Relaxed surfaces of CsGaSi9HfTi4Te2Zr (Pmm2)

Miller indices refer to the conventional cell with roughly a = 3.6 Å, b = 3.6 Å, c = 26.3 Å. A slab's termination, or an adsorbate's site, needn't be the most stable one. Unless it was free, the lattice is the bulk crystal's, which may come from another functional.

A (001) slab (2 Cs, 2 Ga, 2 Hf, 18 Si, 4 Te, 8 Ti and 2 Zr atoms), relaxed in r2SCAN+rVV10 with the first 30 atoms held:
38
Lattice="5.1026 0 0 0.0036 5.1026 0 0 0 42.6786" pbc="T T F"
Zr 2.551 0 12.526
Zr 0.002 2.551 12.526
Si 1.277 1.276 14.628
Si 3.828 1.276 14.622
Si 1.278 3.827 14.622
Si 3.83 3.827 14.628
Ti 0 0 16.603
Ti 2.553 2.551 16.603
Si 2.551 0 17.226
Si 0.002 2.551 17.226
Si 3.828 1.276 18.824
Si 1.278 3.827 18.824
Ti 1.277 1.276 19.318
Ti 3.83 3.827 19.318
Ga 0 0 21.366
Si 2.551 0 21.37
Si 0.002 2.551 21.37
Ga 2.553 2.551 21.366
Hf 3.828 1.276 23.545
Hf 1.278 3.827 23.545
Si 1.277 1.276 24.242
Si 3.83 3.827 24.242
Si 2.551 0 25.823
Si 0.002 2.551 25.823
Ti 0 0 26.401
Ti 2.553 2.551 26.401
Si 1.277 1.276 28.396
Si 3.828 1.276 28.391
Si 1.278 3.827 28.391
Si 3.83 3.827 28.396
Cs 0.002 2.551 8.292
Te 0 0 11.028
Te 2.553 2.551 11.028
Ti 2.551 0 30.312
Ti 0.002 2.551 30.338
Te 0 0 31.664
Te 2.553 2.551 31.664
Cs 2.551 0 34.403

A (111) slab (5 Cs, 5 Ga, 5 Hf, 45 Si, 10 Te, 20 Ti and 5 Zr atoms), relaxed in r2SCAN+rVV10 with the first 33 atoms held:
95
Lattice="5.1026 0 0 -2.5495 26.4221 0 0 0 28.6772" pbc="T T F"
Hf 1.271 1.562 12.21
Si 3.823 2.255 12.277
Te -0.004 15.383 12.269
Zr 2.548 16.893 12.415
Si 1.271 6.385 12.677
Si 3.823 6.39 12.678
Ti -0.004 20.951 12.809
Si 2.548 21.571 12.869
Ga -0.004 25.692 13.269
Si 2.548 25.695 13.269
Si -0.005 3.706 13.699
Ti 2.546 4.281 13.755
Si -1.28 18.861 13.888
Si 1.271 18.856 13.887
Ti -0.005 8.176 14.133
Te 2.546 9.527 14.264
Si 1.271 23.038 14.293
Ti -1.28 23.53 14.341
Cs -0.005 12.331 14.536
Hf 3.821 1.315 14.749
Si 1.269 2.009 14.816
Te 2.546 15.137 14.808
Zr -0.005 16.646 14.955
Si 1.269 6.144 15.217
Si 3.821 6.139 15.217
Ti 2.546 20.704 15.348
Si -0.005 21.324 15.408
Si -0.005 25.449 15.809
Ga 2.546 25.445 15.808
Si 2.544 3.46 16.239
Ti -0.007 4.035 16.294
Si -1.282 18.609 16.427
Si 1.269 18.615 16.427
Cs -0.018 12.981 8.105
Si 2.353 25.892 8.315
Ga -0.289 26.416 8.301
Si 0.003 4.178 8.586
Te 2.543 9.681 8.718
Ti 2.553 4.703 8.891
Si -1.324 19.511 9.009
Si 1.225 19.533 9.014
Si 1.266 23.574 9.134
Te 2.525 15.798 9.316
Si 1.33 2.419 9.421
Ti -0.008 8.628 9.389
Ti -1.287 24.001 9.388
Hf 3.876 1.791 9.654
Zr -0.03 17.281 9.861
Si -0.066 21.701 10.037
Si 1.256 6.57 10.162
Si 3.836 6.574 10.166
Ti 2.484 21.334 10.331
Si 0.018 25.886 10.753
Ga 2.559 25.938 10.776
Si 2.506 3.849 11.185
Ti -0.005 4.477 11.279
Si -1.271 19.125 11.396
Si 1.254 19.127 11.402
Cs 2.548 12.643 11.463
Ti 2.546 8.422 11.612
Te -0.004 9.877 11.738
Si -1.231 23.194 11.761
Ti 1.29 23.752 11.828
Ti 2.55 7.957 16.723
Si -1.298 22.864 16.757
Te -0.003 9.306 16.883
Ti 1.248 23.282 16.853
Hf 1.304 1.09 17.338
Si 3.879 1.846 17.364
Te -0.006 14.841 17.488
Zr 2.548 16.428 17.55
Cs 2.547 12.079 17.553
Si 1.269 5.879 17.673
Si 3.829 5.883 17.685
Ti 0.01 20.534 17.797
Si 2.516 21.148 17.825
Ga -0.018 25.176 18.406
Si 2.519 25.138 18.59
Ti 2.514 3.746 18.751
Si -1.257 18.48 18.978
Si 1.259 18.476 18.971
Si -0.043 3.403 19.085
Ti -0.014 7.58 19.15
Ti -1.305 22.919 19.233
Si 1.236 22.603 19.442
Te 2.536 8.913 19.637
Hf 3.853 0.926 19.738
Zr -0.004 16.32 19.907
Si 1.292 1.674 20.056
Si 1.229 5.537 20.054
Si 3.852 5.515 20.082
Ti 2.515 20.39 20.173
Si -0.028 20.855 20.464
Te 2.547 15.081 20.564
Cs -0.012 11.703 20.86

A (112) slab (5 Cs, 5 Ga, 5 Hf, 45 Si, 10 Te, 20 Ti and 5 Zr atoms), relaxed in r2SCAN+rVV10 with the first 31 atoms held:
95
Lattice="5.1026 0 0 0.0036 26.789 0 0 0 28.2647" pbc="T T F"
Te 5.099 14.686 12.134
Zr 2.548 16.175 12.423
Si 3.824 22.601 12.37
Si 5.097 2.926 12.451
Ti 1.273 23.086 12.464
Ti 2.546 3.493 12.561
Ti 5.099 20.178 13.199
Hf 3.821 0.447 13.269
Ti 5.097 7.336 13.306
Si 2.548 20.789 13.318
Si 1.269 1.131 13.402
Te 2.546 8.668 13.565
Cs 5.097 11.433 14.101
Si 1.271 17.99 14.074
Si 3.823 17.996 14.075
Si 2.548 24.857 14.107
Ga 5.099 24.854 14.106
Si 1.269 5.209 14.193
Si 3.821 5.204 14.192
Te 2.546 14.2 14.638
Zr 5.097 15.689 14.927
Si 1.271 22.115 14.875
Si 2.544 2.44 14.955
Ti 3.823 22.6 14.969
Ti 5.096 3.007 15.065
Ti 2.546 19.692 15.704
Ti 2.544 6.85 15.811
Si 5.097 20.303 15.822
Hf 1.271 26.75 15.774
Si 3.819 0.645 15.907
Te 5.096 8.182 16.069
Cs 5.098 12.547 7.777
Te 2.561 9.248 8.07
Si 1.25 2.309 8.255
Si 2.545 21.654 8.311
Hf 3.809 1.437 8.395
Ti 5.095 21.177 8.447
Ti 0.018 8.138 8.643
Si 2.645 25.741 9.048
Si 1.26 19.039 9.135
Ga 0.047 25.675 9.083
Te 2.538 15.328 9.224
Si 3.78 19.036 9.153
Si 3.813 6.041 9.28
Si 1.287 6.059 9.271
Si 2.582 3.569 9.73
Si 1.264 23.163 9.661
Zr 5.086 16.709 9.928
Ti 3.808 23.477 9.977
Ti 0.021 3.904 10.115
Hf 1.244 0.916 10.671
Ti 2.549 7.787 10.827
Ti 2.546 20.716 10.815
Si 3.763 1.671 10.927
Si 0.027 21.289 10.894
Te 5.1 9.236 11.078
Cs 2.548 12.015 11.087
Si 1.25 18.489 11.569
Si 3.834 18.482 11.569
Si 0.021 25.326 11.594
Ga 2.571 25.344 11.569
Si 1.26 5.668 11.715
Si 3.828 5.678 11.722
Si 1.26 17.535 16.565
Si 3.819 17.522 16.557
Si 0.019 24.367 16.646
Si 1.262 4.698 16.682
Si 3.826 4.705 16.685
Ga 2.578 24.376 16.651
Cs 2.545 10.903 17.03
Te 5.097 13.665 17.283
Si 3.777 21.645 17.316
Si 0.035 1.923 17.393
Ti 1.253 22.104 17.409
Ti 2.551 2.472 17.472
Zr 2.545 15.262 17.495
Ti 5.1 19.326 18.143
Ti 5.094 6.348 18.21
Hf 3.818 26.33 18.307
Si 2.545 19.745 18.486
Si 1.263 0.066 18.675
Te 2.542 7.641 18.824
Si 1.272 17.212 19.044
Si 3.833 17.195 19.003
Si 1.269 4.197 19.112
Si 3.809 4.202 19.11
Si 2.665 23.818 19.179
Ga 0.122 23.961 19.154
Ti 0.017 2.067 19.843
Zr 0.017 14.97 19.79
Ti 3.819 21.607 19.77
Si 1.262 21.19 19.916
Si 2.57 1.525 19.987
Cs 5.097 10.315 20.348
Te 2.563 13.754 20.402

A (110) slab (5 Cs, 5 Ga, 5 Hf, 45 Si, 10 Te, 20 Ti and 5 Zr atoms), relaxed in r2SCAN+rVV10 with the first 27 atoms held:
95
Lattice="5.1026 0 0 0 26.2986 0 0 0 29.1366" pbc="T T F"
Hf 1.271 2.188 13.293
Si 3.823 2.884 13.293
Si 1.271 7.034 13.293
Si 3.823 7.039 13.293
Si 1.271 19.563 13.293
Si 3.823 19.569 13.293
Si 1.271 23.765 13.293
Ti 3.823 24.259 13.293
Ga 2.546 0.009 14.568
Si 5.097 0.012 14.568
Si 5.097 4.466 14.568
Ti 2.546 5.044 14.568
Ti 5.097 8.957 14.568
Te 2.546 10.314 14.568
Cs 5.097 13.131 14.568
Te 2.546 15.95 14.568
Zr 5.097 17.467 14.568
Ti 2.546 21.544 14.568
Si 5.097 22.167 14.568
Hf 3.821 2.188 15.844
Si 1.269 2.884 15.844
Si 1.269 7.039 15.844
Si 3.821 7.034 15.844
Si 1.269 19.569 15.844
Si 3.821 19.563 15.844
Si 3.821 23.765 15.844
Ti 1.269 24.259 15.844
Cs 5.097 13.236 8.113
Si 1.277 23.843 8.183
Si 3.821 19.841 8.366
Si 1.253 19.874 8.373
Ti 3.834 24.2 8.396
Te 2.548 16.164 8.943
Te 2.532 9.95 9.043
Si 5.097 22.044 9.225
Si 5.078 4.48 9.45
Zr 5.101 17.685 9.365
Si 4.983 26.263 9.393
Ga 2.435 0.1 9.454
Ti 2.551 21.72 9.592
Ti 2.522 5.022 9.688
Ti 5.08 8.967 9.811
Si 1.289 2.797 10.441
Hf 3.834 2.249 10.736
Si 1.246 6.99 10.776
Si 3.827 6.99 10.775
Si 1.278 19.637 10.786
Si 3.852 19.627 10.781
Si 3.872 23.75 10.813
Ti 1.286 24.24 10.809
Cs 2.549 13.167 11.448
Te 0.001 15.985 11.845
Zr 2.553 17.473 11.909
Si 2.535 0.016 11.994
Ga 5.077 0.019 11.978
Ti 2.541 8.967 12.039
Te 5.096 10.434 12.028
Ti 0.008 21.586 12.041
Si 2.494 4.376 12.063
Ti 5.093 5.007 12.092
Si 2.562 22.184 12.079
Ti 5.095 21.586 17.023
Si 2.526 0.006 17.115
Si 2.545 4.44 17.089
Ti 0.004 5.013 17.107
Si 2.502 22.233 17.053
Ga 5.078 0.015 17.155
Ti 2.552 8.977 17.173
Te 5.102 10.336 17.2
Te 5.097 15.903 17.249
Zr 2.547 17.479 17.156
Cs 2.548 13.159 17.604
Si 1.275 6.991 18.312
Si 3.832 6.996 18.324
Si 3.887 2.961 18.384
Si 1.248 19.646 18.385
Si 3.84 19.644 18.382
Ti 3.836 24.188 18.351
Hf 1.301 2.162 18.471
Si 1.286 23.829 18.618
Ti 2.536 21.617 19.434
Zr 5.092 17.594 19.521
Ti 2.515 4.964 19.576
Ti 5.096 8.825 19.619
Si 5.091 22.111 19.644
Ga 2.494 26.171 19.646
Si 4.998 26.229 19.709
Si 5.063 4.678 19.962
Te 2.543 10.203 19.979
Te 2.541 16.422 20.29
Si 1.233 6.879 20.716
Si 3.864 6.854 20.747
Hf 3.849 2.254 20.82
Cs 5.093 13.087 20.932
Si 1.288 3.057 21.104

A (113) slab (5 Cs, 5 Ga, 5 Hf, 45 Si, 10 Te, 20 Ti and 5 Zr atoms), relaxed in r2SCAN+rVV10 with the first 39 atoms held:
95
Lattice="5.1026 0 0 -2.546 27.3898 0 0 0 29.8701" pbc="T T F"
Hf 1.275 26.995 12.422
Si 1.269 0.274 12.617
Te -0.004 13.889 12.594
Zr 2.548 15.345 13.018
Si -0.002 24.55 13.039
Ga 2.55 24.546 13.038
Ti -0.005 6.462 13.089
Te 2.546 7.765 13.469
Si -1.278 21.749 13.553
Ti 1.273 22.223 13.691
Si 1.269 4.263 13.778
Si 3.821 4.259 13.777
Ti -0.004 19.26 14.157
Si 2.544 1.436 14.284
Cs -0.005 10.469 14.256
Si 2.548 19.858 14.331
Ti -0.007 1.991 14.445
Si -1.28 17.007 14.83
Si 1.271 17.001 14.828
Hf -1.278 26.282 14.872
Te 2.546 13.176 15.043
Si 1.273 26.951 15.067
Ti 2.544 5.749 15.539
Zr -0.005 14.632 15.467
Ga -0.004 23.833 15.488
Si 2.548 23.837 15.489
Te -0.007 7.052 15.918
Si 1.271 21.036 16.002
Ti -1.28 21.51 16.14
Si 1.268 3.546 16.226
Si 3.819 3.55 16.228
Ti 2.546 18.547 16.607
Si -0.009 0.723 16.734
Cs 2.544 9.756 16.705
Si -0.005 19.145 16.781
Ti 2.542 1.278 16.895
Si -1.282 16.288 17.278
Si 1.269 16.294 17.279
Hf 1.271 25.569 17.322
Te 2.536 8.836 8.054
Cs -0.019 12.202 8.07
Ti -0.015 7.676 8.529
Si 1.246 5.522 8.959
Si 3.818 5.507 8.96
Si 2.487 2.891 9.283
Ti -0.023 3.335 9.708
Te 2.524 14.836 9.774
Hf 1.272 0.399 10.049
Si 3.811 1.066 9.962
Si -1.327 18.537 10.158
Si 1.214 18.579 10.176
Ga 0.147 25.067 10.534
Si 2.715 25.26 10.523
Ti 2.54 7.113 10.646
Zr -0.031 16.194 10.578
Si 1.272 22.492 11.029
Te -0.011 8.546 11.05
Cs 2.543 11.321 11.28
Si 1.265 4.935 11.361
Si 3.817 4.934 11.366
Ti -1.272 22.89 11.354
Si -0.056 20.528 11.584
Ti 2.503 20.071 11.809
Si -0.042 2.083 11.873
Ti 2.546 2.67 11.994
Si -1.273 17.727 12.433
Si 1.254 17.724 12.438
Si -1.252 26.285 17.524
Te -0.002 12.381 17.644
Ti -0.003 5.038 17.9
Zr 2.554 13.938 17.982
Si 0.021 23.147 17.986
Ga 2.57 23.138 17.997
Si -1.281 20.465 18.412
Te 2.547 6.325 18.529
Si 3.836 2.838 18.629
Ti 1.269 20.809 18.577
Si 1.238 2.838 18.659
Ti 0.028 17.939 18.983
Si 2.549 18.54 19.127
Ti -0.027 0.527 19.18
Si 2.52 0.042 19.344
Si -1.244 15.698 19.749
Si 1.272 15.701 19.748
Hf -1.262 24.916 19.764
Cs -0.002 8.859 20.16
Si 1.286 25.655 20.18
Zr 0.01 13.419 20.292
Si 2.7 22.376 20.496
Ga 0.141 22.486 20.468
Te 2.559 12.117 20.716
Ti -1.261 20.017 20.841
Si 1.267 19.621 20.991
Ti 2.547 17.332 21.291
Si 0 17.718 21.654

A (112) slab (5 Cs, 5 Ga, 5 Hf, 45 Si, 10 Te, 20 Ti and 5 Zr atoms), relaxed in r2SCAN+rVV10 with the first 45 atoms held:
95
Lattice="5.1026 0 0 0.0036 26.789 0 0 0 30.5332" pbc="T T F"
Si 3.823 1.617 12.409
Te 5.099 9.154 12.572
Cs 2.548 11.919 13.108
Si 1.273 18.481 13.082
Si 3.824 18.476 13.081
Ga 2.55 25.34 13.113
Si 5.101 25.343 13.114
Si 1.271 5.69 13.199
Si 3.823 5.695 13.2
Te 5.099 14.686 13.645
Zr 2.548 16.175 13.934
Si 3.824 22.601 13.881
Si 5.097 2.926 13.962
Ti 1.273 23.086 13.975
Ti 2.546 3.493 14.072
Ti 5.099 20.178 14.711
Hf 3.821 0.447 14.781
Ti 5.097 7.336 14.818
Si 2.548 20.789 14.829
Si 1.269 1.131 14.913
Te 2.546 8.668 15.076
Cs 5.097 11.433 15.613
Si 1.271 17.99 15.586
Si 3.823 17.996 15.587
Si 2.548 24.857 15.619
Ga 5.099 24.854 15.618
Si 1.269 5.209 15.705
Si 3.821 5.204 15.704
Te 2.546 14.2 16.15
Zr 5.097 15.689 16.439
Si 1.271 22.115 16.386
Si 2.544 2.44 16.467
Ti 3.823 22.6 16.48
Ti 5.096 3.007 16.577
Ti 2.546 19.692 17.215
Ti 2.544 6.85 17.322
Si 5.097 20.303 17.334
Hf 1.271 26.75 17.285
Si 3.819 0.645 17.418
Te 5.096 8.182 17.581
Cs 2.544 10.947 18.117
Si 1.269 17.51 18.091
Si 3.821 17.504 18.09
Ga 2.546 24.368 18.123
Si 5.097 24.371 18.123
Si 1.19 6.365 8.387
Si 3.82 6.437 8.402
Si 5.044 4.054 8.839
Ti 2.56 4.405 9.239
Cs 5.08 12.561 9.598
Si 1.283 2.224 9.685
Hf 3.848 1.563 9.819
Te 2.527 9.506 9.825
Ti 5.079 8.132 9.85
Si 2.727 25.853 10.537
Ga 0.147 25.627 10.565
Si 1.258 6.111 10.79
Si 3.824 6.107 10.79
Te 2.529 15.336 10.838
Si 1.218 19.141 10.766
Si 3.779 19.093 10.755
Si 1.273 23.118 11.298
Zr 5.077 16.786 11.406
Si 2.519 3.355 11.509
Ti 5.102 3.937 11.603
Ti 3.829 23.544 11.583
Si 5.049 21.209 12.025
Hf 1.28 0.923 12.193
Ti 2.545 7.846 12.285
Ti 2.505 20.768 12.286
Si 1.27 4.675 18.211
Si 3.821 4.667 18.238
Te 5.101 13.623 18.8
Si 3.819 21.762 18.836
Ti 2.512 2.447 18.946
Zr 2.554 15.221 19.003
Ti 1.266 22.117 18.965
Si 5.062 1.946 19.109
Ti 5.092 6.408 19.551
Ti 0.026 19.298 19.638
Si 2.547 19.909 19.725
Hf 3.831 26.286 19.772
Si 1.279 0.271 20.127
Te 2.546 7.335 20.403
Si 1.272 17.135 20.606
Si 3.859 17.133 20.607
Si 2.69 23.853 20.688
Ga 0.132 23.954 20.671
Zr 0.009 14.907 21.34
Ti 3.838 21.538 21.294
Si 1.262 21.153 21.483
Cs 5.1 10.368 21.596
Te 2.559 13.614 21.867
Ti 2.545 18.905 21.988
Si 5.1 19.317 22.317

A (110) slab (5 Cs, 5 Ga, 5 Hf, 45 Si, 10 Te, 20 Ti and 5 Zr atoms), relaxed in r2SCAN+rVV10 with the first 38 atoms held:
95
Lattice="5.1026 0 0 0 26.2986 0 0 0 27.8609" pbc="T T F"
Hf 3.824 2.188 12.017
Si 1.273 2.884 12.017
Si 1.273 7.039 12.017
Si 3.824 7.034 12.017
Si 1.273 19.569 12.017
Si 3.824 19.563 12.017
Si 3.824 23.765 12.017
Ti 1.273 24.259 12.017
Si 2.548 0.012 13.293
Ga 5.099 0.009 13.293
Si 2.548 4.466 13.293
Ti 5.099 5.044 13.293
Ti 2.548 8.957 13.293
Te 5.099 10.314 13.293
Cs 2.548 13.131 13.293
Te 5.099 15.95 13.293
Zr 2.548 17.467 13.293
Ti 5.099 21.544 13.293
Si 2.548 22.167 13.293
Hf 1.271 2.188 14.568
Si 3.823 2.884 14.568
Si 1.271 7.034 14.568
Si 3.823 7.039 14.568
Si 1.271 19.563 14.568
Si 3.823 19.569 14.568
Si 1.271 23.765 14.568
Ti 3.823 24.259 14.568
Ga 2.546 0.009 15.844
Si 5.097 0.012 15.844
Si 5.097 4.466 15.844
Ti 2.546 5.044 15.844
Ti 5.097 8.957 15.844
Te 2.546 10.314 15.844
Cs 5.097 13.131 15.844
Te 2.546 15.95 15.844
Zr 5.097 17.467 15.844
Ti 2.546 21.544 15.844
Si 5.097 22.167 15.844
Cs 2.544 13.16 6.869
Te 5.102 16.412 7.551
Te 5.091 9.964 7.749
Si 2.543 4.454 8.161
Si 2.55 22.114 8.198
Ga 4.891 0.167 8.26
Zr 2.549 17.604 8.338
Si 2.381 26.106 8.327
Ti 5.092 5.004 8.411
Ti 5.1 21.643 8.422
Ti 2.539 8.959 8.531
Si 3.869 2.77 9.151
Si 1.248 23.868 9.215
Hf 1.313 2.188 9.448
Si 1.28 6.986 9.498
Si 3.805 6.985 9.495
Si 1.287 19.658 9.462
Si 3.801 19.659 9.479
Ti 3.797 24.225 9.509
Cs 5.098 13.154 10.131
Te 2.547 15.889 10.599
Te 2.547 10.442 10.742
Zr 5.095 17.484 10.696
Ga 2.563 0.027 10.777
Si 5.052 4.366 10.777
Ti 2.543 5.001 10.809
Ti 5.098 8.964 10.758
Ti 2.533 21.606 10.825
Si 0.023 22.239 10.802
Si 0.018 26.287 10.753
Si 1.278 7.005 17.04
Si 3.821 7 17.031
Si 1.332 2.974 17.116
Si 1.27 19.595 17.057
Si 3.796 19.584 17.062
Si 3.766 23.701 17.065
Ti 1.246 24.22 17.051
Hf 3.859 2.217 17.158
Ti 5.065 4.99 18.32
Ti 2.539 8.847 18.306
Ti 5.093 21.653 18.301
Zr 2.548 17.604 18.411
Ga 5.089 26.269 18.411
Te 5.088 10.21 18.568
Si 2.515 26.242 18.597
Si 2.511 4.678 18.697
Te 5.1 16.094 18.722
Si 2.544 21.992 18.657
Si 3.783 6.911 19.435
Cs 2.543 13.135 19.402
Si 1.301 6.889 19.46
Si 3.827 19.744 19.477
Si 1.284 19.774 19.471
Ti 3.771 24.163 19.48
Hf 1.302 2.26 19.556
Si 1.232 23.823 19.666
Si 3.842 3.031 19.816
